Relaxed crystal structures

CaGe6N8 (Imm2), relaxed in r2SCAN:
{"group": "Imm2", "cell": {"a": 8.307, "b": 9.666, "c": 5.088}, "sites": [["Ca", "2a", 0, 0, 0], ["Ge", "4d", 0, 0.3751, 0.5652], ["Ge", "8e", 0.2044, 0.3396, 1.078], ["N", "4c", 0.2034, 0, 0.6757], ["N", "4d", 0, 0.3088, 0.2235], ["N", "8e", 0.1847, 0.3078, 0.7212]]}

BaGe6N8 (Imm2), no spin, relaxed in r2SCAN:
{"group": "Imm2", "cell": {"a": 8.324, "b": 9.772, "c": 5.105}, "sites": [["Ba", "2a", 0, 0, 0], ["Ge", "4d", 0, 0.3748, 0.4694], ["Ge", "8e", 0.2038, 0.3406, 0.9786], ["N", "4c", 0.2018, 0, 0.5569], ["N", "4d", 0, 0.3112, 0.1278], ["N", "8e", 0.185, 0.3062, 0.6218]]}
